Relaxed structures: Fm-3m LiCl(100) on Fd-3m Ca2Ta2O7(100)

4 cells of LiCl(100) on 1 of Ca2Ta2O7(100), with [01-1] along [011]; the film is strained by +2.4% and +2.4% in the plane and −1.4% along its normal. The learned potential PET-MAD placed the film on the substrate, for up to three pairs of terminations. DFT then relaxed up to 6 Å on each side of the interface, with the rest of the substrate held and the rest of the film rigid, and the same atoms of each slab alone.

The interface (14 Ca, 32 Cl, 32 Li, 49 O and 14 Ta atoms), relaxed in r2SCAN+rVV10:
141
Lattice="7.3624 0 0 0 7.3624 0 0 0 53.76" pbc="T T F"
O 6.198 1.762 6.972
Ca 4.042 1.666 8.293
Ta 7.317 1.799 8.384
O 1.456 0.627 8.918
O 0.443 3.461 8.858
O 3.702 3.273 9.526
O 6.111 5.891 9.471
O 5.98 1.492 9.643
O 3.764 0.005 10.016
Ca 5.628 3.789 10.558
Ta 1.981 0.118 10.746
Ca 1.924 3.752 10.713
Ta 5.646 7.126 10.657
O 0.133 7.338 11.393
O 2.337 5.907 11.801
O 2.256 1.55 11.872
O 0.037 3.694 11.998
O 5.164 5.869 12.044
O 5.15 1.343 12.097
O 3.668 3.697 12.615
Ca 7.352 1.842 13.257
Ta 3.79 1.857 13.257
Ta 3.693 5.524 13.309
Ca 7.355 5.497 13.308
O 3.681 0 13.988
O 0 0 14.583
O 2.261 2.261 14.583
O 5.101 2.261 14.583
O 2.261 5.101 14.583
O 5.101 5.101 14.583
O 0 3.681 15.177
Ca 1.841 0 15.884
Ca 5.522 0 15.884
Ta 1.841 3.681 15.884
Ta 5.522 3.681 15.884
O 3.681 3.681 16.591
O 3.681 0 17.186
O 1.42 2.261 17.186
O 5.943 2.261 17.186
O 1.42 5.101 17.186
O 5.943 5.101 17.186
O 0 0 17.78
Ta 0 1.841 18.487
Ca 3.681 1.841 18.487
Ta 0 5.522 18.487
Ca 3.681 5.522 18.487
O 0 3.681 19.194
O 1.42 1.42 19.789
O 5.943 1.42 19.789
O 3.681 3.681 19.789
O 1.42 5.943 19.789
O 5.943 5.943 19.789
O 3.681 0 20.384
Ca 1.842 3.711 21.101
Ca 5.534 3.707 21.073
Ta 1.832 7.261 21.111
Ta 5.52 7.353 21.069
O 7.349 0.004 21.758
O 2.317 5.929 22.326
O 5.153 5.907 22.347
O 7.357 3.675 22.369
O 5.148 1.366 22.539
O 2.136 1.461 22.461
O 3.745 3.597 22.948
Ta 3.566 1.748 23.59
Ca 7.303 1.762 23.592
Ta 3.91 5.419 23.764
Ca 7.275 5.464 23.78
O 3.652 7.326 24.351
O 0.398 0.019 24.827
O 2.243 5.016 24.842
O 5.179 5.025 24.949
O 3.006 2.357 25.326
O 0.175 3.225 25.466
Ta 1.758 3.708 26.108
Ca 1.986 7.073 26.077
O 1.501 5.041 27.367
Cl 2.404 2.252 28.221
Cl 6.176 3.152 29.137
Li 5.036 5.205 29.118
Li 1.12 5.366 29.067
Li 4.628 1.228 29.165
Cl 6.643 6.954 29.181
Li 0.509 1.575 29.321
Cl 3.203 6.641 29.254
Li 6.462 3.208 31.639
Cl 1.064 4.948 31.608
Li 2.926 6.818 31.639
Cl 1.038 1.364 31.664
Cl 4.651 1.355 31.703
Cl 4.731 4.976 31.749
Li 6.567 6.846 31.668
Li 2.862 3.174 31.83
Li 1.023 1.321 34.201
Li 4.705 1.321 34.201
Cl 2.864 3.162 34.201
Cl 6.545 3.162 34.201
Li 1.023 5.003 34.201
Li 4.705 5.003 34.201
Cl 2.864 6.843 34.201
Cl 6.545 6.843 34.201
Cl 1.023 1.321 36.708
Cl 4.705 1.321 36.708
Li 2.864 3.162 36.708
Li 6.545 3.162 36.708
Cl 1.023 5.003 36.708
Cl 4.705 5.003 36.708
Li 2.864 6.843 36.708
Li 6.545 6.843 36.708
Li 1.023 1.321 39.214
Li 4.705 1.321 39.214
Cl 2.864 3.162 39.214
Cl 6.545 3.162 39.214
Li 1.023 5.003 39.214
Li 4.705 5.003 39.214
Cl 2.864 6.843 39.214
Cl 6.545 6.843 39.214
Cl 1.023 1.321 41.721
Cl 4.705 1.321 41.721
Li 2.864 3.162 41.721
Li 6.545 3.162 41.721
Cl 1.023 5.003 41.721
Cl 4.705 5.003 41.721
Li 2.864 6.843 41.721
Li 6.545 6.843 41.721
Cl 2.863 3.159 44.199
Cl 6.544 3.159 44.199
Cl 2.863 6.84 44.199
Cl 6.544 6.84 44.199
Li 1.035 1.33 44.263
Li 4.716 1.33 44.263
Li 1.035 5.011 44.263
Li 4.716 5.011 44.263
Li 2.867 3.166 46.597
Li 6.548 3.166 46.597
Li 2.867 6.847 46.597
Li 6.548 6.847 46.597
Cl 1.026 1.319 46.771
Cl 4.707 1.319 46.771
Cl 1.026 5 46.771
Cl 4.707 5 46.771

The strained slab of Fm-3m LiCl(100) alone (32 Cl and 32 Li atoms), relaxed in r2SCAN+rVV10:
64
Lattice="7.3624 0 0 0 7.3624 0 0 0 30.72" pbc="T T F"
Cl 2.854 3.166 6.55
Cl 6.536 3.166 6.55
Cl 2.854 6.848 6.55
Cl 6.536 6.848 6.55
Li 1.013 1.33 6.724
Li 4.694 1.33 6.724
Li 1.013 5.011 6.724
Li 4.694 5.011 6.724
Cl 1.014 1.328 9.122
Cl 4.695 1.328 9.122
Li 2.853 3.17 9.059
Li 6.535 3.17 9.059
Cl 1.014 5.009 9.122
Cl 4.695 5.009 9.122
Li 2.853 6.852 9.059
Li 6.535 6.852 9.059
Li 1.014 1.33 11.6
Li 4.695 1.33 11.6
Cl 2.854 3.17 11.6
Cl 6.535 3.17 11.6
Li 1.014 5.011 11.6
Li 4.695 5.011 11.6
Cl 2.854 6.851 11.6
Cl 6.535 6.851 11.6
Cl 1.014 1.33 14.106
Cl 4.695 1.33 14.106
Li 2.854 3.17 14.106
Li 6.535 3.17 14.106
Cl 1.014 5.011 14.106
Cl 4.695 5.011 14.106
Li 2.854 6.851 14.106
Li 6.535 6.851 14.106
Li 1.014 1.33 16.613
Li 4.695 1.33 16.613
Cl 2.854 3.17 16.613
Cl 6.535 3.17 16.613
Li 1.014 5.011 16.613
Li 4.695 5.011 16.613
Cl 2.854 6.851 16.613
Cl 6.535 6.851 16.613
Cl 1.014 1.33 19.119
Cl 4.695 1.33 19.119
Li 2.854 3.17 19.119
Li 6.535 3.17 19.119
Cl 1.014 5.011 19.119
Cl 4.695 5.011 19.119
Li 2.854 6.851 19.119
Li 6.535 6.851 19.119
Cl 2.853 3.167 21.598
Cl 6.535 3.167 21.598
Cl 2.853 6.848 21.598
Cl 6.535 6.848 21.598
Li 1.025 1.338 21.661
Li 4.706 1.338 21.661
Li 1.025 5.019 21.661
Li 4.706 5.019 21.661
Li 2.857 3.174 23.996
Li 6.538 3.174 23.996
Li 2.857 6.856 23.996
Li 6.538 6.856 23.996
Cl 1.016 1.327 24.17
Cl 4.697 1.327 24.17
Cl 1.016 5.008 24.17
Cl 4.697 5.008 24.17
